Relaxed structures from a DFT study of the asymmetric 40.5° grain boundary (5 -14 3)/(-5 -13 6) (Σ23) in CsCl-type OsAl

They can include metastable forms and reference structures, such as a clean host or a free molecule. Learned potentials proposed many of the starting structures, and made any amorphous part.

A form of the boundary (154 Al and 154 Os atoms), relaxed in r2SCAN:
308
Lattice="9.9418 0 0.0063 0.9038 13.7068 -0.0058 2.3546 2.6475 31.2071" pbc="T T T"
Os 3.133 4.371 0.112
Al 8.123 4.375 0.088
Al 4.516 13.144 0.299
Os 9.51 13.15 0.282
Os 4.981 8.188 0.482
Al 9.98 8.18 0.457
Os 0.43 3.247 0.718
Al 5.41 3.261 0.717
Al 1.814 11.982 0.878
Os 6.789 12.005 0.875
Os 2.269 7.056 1.08
Al 7.237 7.074 1.079
Al 2.692 2.104 1.295
Os 7.674 2.121 1.294
Os 4.092 10.877 1.475
Al 9.066 10.902 1.474
Al 4.522 5.916 1.671
Os 9.452 5.915 1.701
Os 4.976 0.993 1.866
Al 9.914 0.995 1.92
Al 6.36 9.731 2.042
Os 1.355 9.74 2.085
Al 1.787 4.797 2.272
Os 6.786 4.819 2.281
Os 3.13 13.533 2.466
Al 8.137 13.564 2.464
Al 3.652 8.6 2.636
Os 8.654 8.611 2.613
Al 8.965 3.646 2.938
Os 4.037 3.66 2.918
Al 5.434 12.442 3.037
Os 10.426 12.433 3.082
Al 0.901 7.44 3.235
Os 5.895 7.458 3.244
Al 6.346 2.577 3.449
Os 1.321 2.555 3.472
Os 7.693 11.325 3.634
Al 2.729 11.296 3.651
Os 3.173 6.303 3.821
Al 8.112 6.343 3.943
Al 3.507 1.383 3.958
Os 8.506 1.382 4.129
Os 5.051 10.163 4.222
Al 9.944 10.227 4.327
Al 5.428 5.233 4.448
Os 10.355 5.203 4.445
Al 7.325 9.015 4.643
Al 1.753 14.038 4.721
Os 6.679 14.058 4.686
Os 2.243 9.022 4.756
Al 9.045 12.82 5.138
Al 2.648 4.098 5.159
Os 4.075 12.926 5.221
Os 7.538 4.113 5.311
Al 4.476 7.911 5.329
Os 4.873 2.837 5.539
Al 9.844 2.946 5.502
Os 9.514 7.928 5.497
Al 1.875 6.767 5.848
Al 6.344 11.767 5.783
Os 1.478 11.847 6.019
Os 6.695 6.923 6.136
Al 3.652 10.43 6.188
Os 2.292 1.789 6.317
Al 7.19 1.679 6.355
Al 9.24 5.691 6.622
Os 8.493 10.427 6.557
Os 4.202 5.715 6.706
Al 1.169 9.405 6.928
Os 6.259 9.283 6.953
Os 4.473 0.622 7.123
Os 9.484 0.923 7.176
Os 3.739 12.428 7.661
Al 8.919 12.652 7.667
Os 5.58 3.146 7.827
Al 0.76 3.136 7.925
Al 7.061 5.23 7.913
Os 8.423 7.874 7.984
Al 2.116 5.355 8.14
Al 3.507 7.854 8.13
Os 4.685 10.202 8.51
Os 11.187 12.077 8.612
Al 6.278 12.226 8.638
Os 3.203 2.733 8.741
Al 9.648 10.022 8.763
Al 2.491 14.37 8.805
Os 7.527 14.44 8.757
Al 8.079 2.833 8.883
Os 9.493 5.091 9.046
Os 5.815 7.267 8.982
Al 4.478 5.054 9.237
Al 10.596 7.373 9.405
Os 2.073 9.482 9.481
Al 7.091 9.478 9.589
Os 8.422 11.751 9.909
Os 4.799 13.906 9.852
Al 9.83 13.896 9.917
Al 3.337 11.723 10.064
Os 10.243 2.351 10.18
Al 5.297 2.355 10.296
Os 6.693 4.557 10.297
Os 2.951 6.738 10.422
Al 7.967 6.774 10.449
Al 1.652 4.482 10.499
Al 4.347 8.904 10.748
Os 9.274 8.966 10.87
Os 5.704 11.177 10.918
Al 10.709 11.174 11.052
Al 7.009 13.445 11.18
Os 2.066 13.452 11.221
Al 2.591 1.912 11.295
Os 7.563 1.892 11.317
Os 3.924 4.107 11.527
Al 8.904 4.107 11.52
Al 5.262 6.315 11.615
Os 10.217 6.313 11.737
Al 1.663 8.491 11.888
Os 6.603 8.472 11.901
Os 3.003 10.666 12.249
Al 7.932 10.691 12.22
Al 4.363 12.908 12.331
Os 9.304 12.91 12.356
Os 4.784 1.396 12.571
Al 9.747 1.413 12.581
Al 6.177 3.599 12.711
Os 1.187 3.586 12.779
Al 2.54 5.822 12.883
Os 7.497 5.812 12.875
Os 3.909 8.014 13.119
Al 8.84 7.992 13.179
Al 5.293 10.215 13.314
Os 10.23 10.199 13.362
Os 6.604 12.44 13.552
Al 11.562 12.426 13.56
Os 3.001 14.641 13.711
Al 7.971 14.652 13.709
Al 3.463 3.149 13.907
Os 8.421 3.15 13.921
Os 4.806 5.354 14.071
Al 9.757 5.353 14.102
Al 6.169 7.539 14.286
Os 11.136 7.545 14.291
Al 2.534 9.726 14.573
Os 7.51 9.74 14.556
Os 3.902 11.94 14.72
Al 8.868 11.936 14.736
Os 10.212 14.145 14.928
Al 5.246 14.151 14.933
Al 10.669 2.641 15.134
Os 5.709 2.657 15.109
Os 2.09 4.862 15.275
Al 7.058 4.873 15.273
Al 3.443 7.07 15.483
Os 8.406 7.067 15.523
Os 4.794 9.288 15.684
Al 9.758 9.284 15.724
Al 6.142 11.481 15.934
Os 11.111 11.492 15.933
Al 2.531 13.713 16.073
Os 7.491 13.697 16.099
Os 2.988 2.209 16.279
Al 7.954 2.204 16.275
Al 4.332 4.418 16.471
Os 9.298 4.414 16.488
Al 10.666 6.628 16.635
Os 5.69 6.615 16.652
Os 2.064 8.809 16.917
Al 7.031 8.815 16.922
Al 3.444 11.001 17.106
Os 8.394 11.001 17.136
Os 4.779 13.204 17.287
Al 9.737 13.206 17.3
Al 5.229 1.702 17.499
Os 10.199 1.714 17.496
Al 1.638 3.928 17.648
Os 6.596 3.914 17.655
Os 2.971 6.156 17.846
Al 7.907 6.139 17.894
Al 4.36 8.362 18.029
Os 9.291 8.341 18.088
Os 5.703 10.542 18.333
Al 10.66 10.532 18.324
Os 12.013 12.768 18.429
Al 7.023 12.756 18.497
Al 3.453 14.942 18.627
Os 8.417 14.958 18.637
Os 3.897 3.444 18.851
Al 8.838 3.446 18.877
Al 5.268 5.663 18.987
Os 10.197 5.688 18.959
Os 6.597 7.882 19.307
Al 11.537 7.864 19.32
Os 2.983 10.042 19.47
Al 7.938 10.04 19.593
Al 4.296 12.247 19.688
Os 9.276 12.247 19.681
Al 10.61 14.443 19.913
Os 5.637 14.462 19.891
Al 6.191 2.909 20.028
Os 11.134 2.903 19.987
Al 2.491 5.18 20.155
Os 7.496 5.178 20.289
Os 3.927 7.388 20.337
Al 8.853 7.45 20.46
Al 11.548 11.873 20.709
Al 5.234 9.581 20.759
Os 10.249 9.617 20.785
Os 6.508 11.797 20.91
Al 7.903 14 20.912
Os 2.957 14.004 21.028
Al 9.863 4.631 21.144
Al 3.37 2.458 21.29
Os 4.778 4.603 21.299
Os 8.401 2.449 21.356
Al 6.11 6.876 21.618
Os 11.127 6.872 21.727
Al 2.604 8.981 21.803
Al 8.722 11.3 21.971
Os 7.385 9.087 22.225
Os 3.707 11.263 22.161
Al 5.121 13.521 22.324
Al 10.709 1.984 22.402
Al 3.552 6.332 22.444
Os 5.673 1.915 22.45
Os 9.998 13.621 22.466
Al 6.922 4.128 22.57
Os 2.013 4.277 22.595
Os 8.516 6.152 22.698
Al 9.693 8.5 23.077
Al 11.084 11 23.067
Os 4.777 8.48 23.223
Al 6.139 11.124 23.295
Al 2.499 13.218 23.276
Os 7.62 13.208 23.381
Al 4.282 3.702 23.541
Os 9.461 3.926 23.546
Os 3.716 15.431 24.032
Os 8.727 15.733 24.085
Al 12.031 6.949 24.28
Os 6.941 7.071 24.255
Os 8.998 10.639 24.501
Al 3.96 10.663 24.585
Os 4.707 5.928 24.651
Os 10.909 14.565 24.89
Al 6.01 14.676 24.852
Al 9.548 5.925 25.019
Os 6.506 9.431 25.072
Os 11.723 4.507 25.189
Al 6.856 4.587 25.425
Al 11.325 9.587 25.36
Os 3.686 8.426 25.711
Al 3.357 13.409 25.705
Os 8.327 13.517 25.668
Al 8.724 8.444 25.879
Os 5.662 12.241 25.896
Os 9.125 3.429 25.986
Al 10.552 12.256 26.049
Al 4.156 3.535 26.07
Os 6.521 2.296 26.522
Al 11.447 2.316 26.487
Os 10.957 7.333 26.451
Al 5.876 7.339 26.565
Al 7.773 11.122 26.76
Os 2.845 11.152 26.762
Al 3.257 6.127 26.88
Os 8.15 6.191 26.985
Os 4.694 14.972 27.079
Al 9.693 14.971 27.249
Al 5.088 10.011 27.265
Os 10.028 10.051 27.386
Os 5.508 5.029 27.573
Al 10.471 5.058 27.557
Os 11.879 13.799 27.735
Al 6.854 13.777 27.759
Os 7.305 8.896 27.963
Al 12.3 8.915 27.973
Os 2.774 3.922 28.126
Al 7.766 3.912 28.171
Al 4.235 12.708 28.27
Os 9.163 12.694 28.29
Os 4.546 7.743 28.594
Al 9.548 7.755 28.571
Al 5.063 2.79 28.744
Os 10.07 2.821 28.741
Os 6.414 11.536 28.926
Al 11.413 11.557 28.936
Os 11.845 6.614 29.123
Al 6.84 6.623 29.166
Al 3.286 15.359 29.287
Os 8.224 15.361 29.341
Os 3.748 10.439 29.506
Al 8.678 10.438 29.536
Al 4.134 5.453 29.734
Os 9.108 5.477 29.732
Os 5.526 14.233 29.913
Al 10.508 14.25 29.913
Al 5.963 9.281 30.129
Os 10.931 9.298 30.127
Os 6.411 4.35 30.333
Al 11.386 4.372 30.33
Al 7.79 13.093 30.49
Os 12.77 13.107 30.49
Os 8.219 8.166 30.726
Al 3.221 8.174 30.751
Os 3.69 3.205 30.925
Al 8.685 3.21 30.909
Al 5.077 11.979 31.12
Os 10.067 11.984 31.096

A form of the boundary (155 Al and 155 Os atoms), relaxed in r2SCAN:
310
Lattice="9.9418 0 0.0018 0.9038 13.7068 0.0092 2.3605 0.5586 31.3856" pbc="T T T"
Al 3.174 4.398 0.09
Os 8.143 4.379 0.107
Os 4.513 13.143 0.303
Al 9.486 13.134 0.315
Al 4.961 8.201 0.517
Os 9.946 8.191 0.504
Al 0.464 3.246 0.697
Os 5.42 3.247 0.697
Os 1.815 12.006 0.895
Al 6.755 12.011 0.935
Al 2.276 7.063 1.094
Os 7.214 7.052 1.113
Os 2.745 2.123 1.27
Al 7.68 2.116 1.312
Al 4.075 10.873 1.486
Os 9.024 10.872 1.494
Os 4.536 5.932 1.686
Al 9.49 5.932 1.701
Al 4.998 0.961 1.869
Os 9.95 0.978 1.87
Os 6.308 9.736 2.108
Al 1.348 9.756 2.104
Os 1.825 4.799 2.267
Al 6.783 4.771 2.282
Os 8.138 13.546 2.483
Al 3.177 13.573 2.465
Os 3.61 8.624 2.697
Al 8.573 8.602 2.68
Al 4.088 3.688 2.884
Os 9.059 3.659 2.869
Os 5.39 12.418 3.111
Al 10.406 12.411 3.058
Os 0.917 7.495 3.252
Al 5.846 7.49 3.319
Al 1.395 2.524 3.425
Os 6.314 2.523 3.487
Os 2.74 11.312 3.651
Al 7.653 11.281 3.666
Os 8.1 6.331 3.858
Al 3.173 6.351 3.857
Os 3.68 1.402 4.01
Al 8.615 1.385 4.028
Al 4.918 10.16 4.35
Os 9.902 10.159 4.288
Al 10.399 5.228 4.42
Os 5.452 5.217 4.483
Os 0.926 0.255 4.615
Al 5.856 0.241 4.679
Os 7.204 9.044 4.879
Al 2.263 9.087 4.867
Os 2.716 4.104 5.032
Al 7.698 4.087 5.033
Os 9.039 12.788 5.229
Al 9.399 7.879 5.343
Al 4.056 12.844 5.369
Os 4.434 7.893 5.518
Os 10.03 2.943 5.608
Al 1.39 11.719 5.735
Al 4.97 3.023 5.761
Os 6.323 11.705 5.88
Al 2.357 1.784 6.036
Os 1.719 6.834 6.051
Al 6.712 6.839 6.109
Os 7.235 1.821 6.158
Al 4.061 5.613 6.516
Os 9.02 5.715 6.597
Al 8.512 10.576 6.565
Al 9.433 0.667 6.685
Os 3.493 10.622 6.713
Al 5.785 9.424 6.908
Os 4.518 0.75 6.961
Os 10.693 9.335 6.963
Al 1.336 4.599 7.163
Al 7.697 13.344 7.302
Os 6.435 4.652 7.407
Os 2.555 13.399 7.496
Al 8.64 3.243 7.565
Al 3.098 8.176 7.735
Os 8.204 8.222 7.748
Os 3.414 3.247 8.04
Os 10.411 11.807 8.118
Al 5.316 12.121 8.076
Os 1.226 2.077 8.311
Al 6.227 2.236 8.324
Os 10.437 7.082 8.472
Os 5.411 7.488 8.612
Os 8.74 5.234 9.049
Al 3.953 5.486 9.046
Al 3.318 0.52 9.279
Os 1.455 9.603 9.28
Al 6.726 9.747 9.336
Al 2.988 11.678 9.28
Os 8.11 11.91 9.261
Al 8.405 0.506 9.57
Os 9.583 2.942 9.906
Os 6.201 4.83 9.986
Al 1.306 4.95 9.994
Al 4.709 2.765 10.138
Al 7.419 7.105 10.2
Os 2.541 7.206 10.173
Os 9.096 9.088 10.168
Al 4.026 9.276 10.262
Os 1.748 13.781 10.408
Os 5.3 11.552 10.516
Al 10.271 11.515 10.669
Al 6.707 13.691 10.671
Os 7.038 2.217 10.885
Al 2.07 2.267 11.011
Os 3.441 4.479 11.247
Os 9.769 6.65 11.24
Al 4.856 6.655 11.299
Al 8.287 4.478 11.444
Os 6.185 8.825 11.559
Al 11.174 8.806 11.734
Os 2.6 11.006 11.673
Al 7.585 10.998 11.691
Al 3.846 13.197 11.932
Os 8.891 13.228 11.894
Os 4.32 1.64 12.19
Al 9.324 1.681 12.163
Os 10.656 3.949 12.309
Al 5.719 3.901 12.433
Al 2.046 6.184 12.569
Os 7.019 6.194 12.613
Os 3.504 8.343 12.712
Al 8.458 8.357 12.689
Al 4.813 10.557 12.938
Os 9.783 10.553 12.952
Al 11.157 12.764 13.033
Os 6.157 12.763 13.07
Os 1.639 1.23 13.3
Al 6.625 1.232 13.294
Al 2.974 3.424 13.584
Os 7.957 3.42 13.643
Os 4.336 5.654 13.711
Al 9.324 5.662 13.707
Os 10.652 7.848 13.981
Al 5.687 7.885 13.973
Al 2.111 10.055 14.094
Os 7.081 10.062 14.084
Os 3.425 12.257 14.308
Al 8.4 12.288 14.276
Os 8.867 0.762 14.502
Al 3.872 0.736 14.551
Al 10.259 2.947 14.707
Os 5.253 2.934 14.751
Os 1.617 5.177 14.925
Al 6.569 5.173 14.955
Al 3.005 7.391 15.071
Os 7.973 7.375 15.085
Os 4.345 9.605 15.323
Al 9.312 9.596 15.33
Al 5.713 11.819 15.426
Os 10.676 11.804 15.455
Al 1.183 0.29 15.692
Os 6.154 0.29 15.694
Os 2.53 2.462 15.942
Al 7.493 2.446 15.971
Al 3.894 4.67 16.066
Os 8.861 4.661 16.074
Os 5.234 6.891 16.312
Al 10.201 6.874 16.326
Al 6.637 9.093 16.441
Os 11.589 9.088 16.472
Os 7.953 11.332 16.646
Al 2.947 11.318 16.689
Al 9.334 13.529 16.846
Os 4.339 13.504 16.895
Al 4.806 1.977 17.121
Os 9.781 2.008 17.089
Os 6.125 4.203 17.313
Al 11.095 4.211 17.302
Os 2.554 6.418 17.416
Al 7.519 6.38 17.424
Al 3.882 8.604 17.69
Os 8.87 8.611 17.686
Os 5.249 10.845 17.754
Al 10.232 10.842 17.813
Al 6.581 13.034 18.102
Os 11.567 13.036 18.097
Os 7.049 1.503 18.327
Al 2.049 1.502 18.364
Os 3.423 3.712 18.445
Al 8.393 3.709 18.459
Al 4.748 5.909 18.707
Os 9.702 5.922 18.685
Os 6.187 8.072 18.784
Al 11.16 8.082 18.828
Al 7.488 10.364 18.963
Os 2.55 10.316 19.088
Al 3.882 12.584 19.234
Os 8.886 12.625 19.207
Os 4.315 1.038 19.503
Al 9.36 1.069 19.465
Al 5.621 3.267 19.706
Os 10.606 3.26 19.723
Al 2.033 5.46 19.663
Os 7.021 5.44 19.838
Al 4.919 9.787 19.952
Al 8.35 7.61 20.098
Os 9.765 9.786 20.149
Os 3.437 7.615 20.156
Al 11.136 11.998 20.386
Os 6.168 12.048 20.511
Al 6.499 0.575 20.725
Al 2.935 2.75 20.728
Os 7.906 2.714 20.881
Os 11.458 0.485 20.988
Al 9.18 4.99 21.135
Os 4.11 5.177 21.229
Os 10.665 7.06 21.224
Al 5.787 7.161 21.197
Al 8.497 11.501 21.259
Al 11.9 9.316 21.402
Os 7.005 9.435 21.411
Os 3.623 11.324 21.491
Al 4.801 13.76 21.827
Os 5.096 2.355 22.136
Al 10.218 2.588 22.117
Al 6.48 4.518 22.06
Os 11.751 4.663 22.117
Al 9.888 13.746 22.118
Os 4.466 9.031 22.347
Al 9.253 8.78 22.351
Os 7.795 6.778 22.784
Os 2.769 7.184 22.925
Al 6.979 12.03 23.072
Os 11.98 12.189 23.085
Al 7.89 2.145 23.32
Os 2.795 2.459 23.279
Os 9.792 11.018 23.356
Os 5.002 6.044 23.648
Al 10.108 6.09 23.662
Al 4.566 11.023 23.832
Os 10.651 0.866 23.901
Os 6.771 9.614 23.99
Al 5.509 0.922 24.095
Al 11.87 9.666 24.234
Os 2.513 4.931 24.434
Os 8.688 13.515 24.435
Al 7.421 4.842 24.488
Os 9.713 3.643 24.683
Al 3.773 13.598 24.712
Al 4.694 3.689 24.832
Os 4.187 8.55 24.8
Al 9.145 8.652 24.881
Os 5.972 12.445 25.238
Al 6.494 7.426 25.288
Os 11.487 7.432 25.345
Al 10.849 12.481 25.361
Os 6.883 2.56 25.517
Al 8.236 11.242 25.636
Al 11.816 2.547 25.662
Os 3.176 11.322 25.788
Os 8.772 6.373 25.878
Al 9.15 1.422 26.027
Al 3.807 6.386 26.054
Os 4.167 1.478 26.168
Al 5.508 10.179 26.363
Os 10.491 10.161 26.365
Os 6.002 5.221 26.518
Al 10.943 5.178 26.53
Al 7.35 14.025 26.717
Os 12.28 14.01 26.782
Os 7.754 9.048 26.914
Al 8.288 4.106 27.047
Al 2.807 9.037 26.977
Os 3.304 4.107 27.109
Al 4.591 12.88 27.369
Os 9.526 12.864 27.386
Os 5.106 7.935 27.539
Al 10.033 7.914 27.54
Al 5.553 2.985 27.73
Os 10.466 2.953 27.745
Os 6.892 11.742 27.91
Al 11.811 11.742 27.972
Al 7.36 6.775 28.078
Os 12.289 6.771 28.145
Os 7.816 1.847 28.286
Al 2.8 1.854 28.338
Os 4.148 10.606 28.528
Al 9.118 10.577 28.512
Os 9.596 5.641 28.699
Al 4.633 5.664 28.716
Os 5.068 0.719 28.913
Al 10.029 0.693 28.932
Al 6.423 9.495 29.115
Os 11.381 9.466 29.129
Os 6.898 4.53 29.289
Al 11.858 4.509 29.293
Os 3.256 13.287 29.526
Al 8.208 13.305 29.528
Al 3.716 8.333 29.696
Os 8.67 8.334 29.711
Os 4.182 3.394 29.903
Al 9.131 3.392 29.91
Al 5.526 12.15 30.085
Os 10.461 12.142 30.127
Os 5.992 7.214 30.284
Al 10.93 7.203 30.303
Al 6.451 2.255 30.462
Os 11.391 2.259 30.502
Os 7.787 11.019 30.7
Al 12.743 11.02 30.699
Os 3.26 6.074 30.893
Al 8.245 6.064 30.88
Al 3.72 1.131 31.082
Os 8.693 1.123 31.093
Os 5.063 9.886 31.289
Al 10.032 9.867 31.306
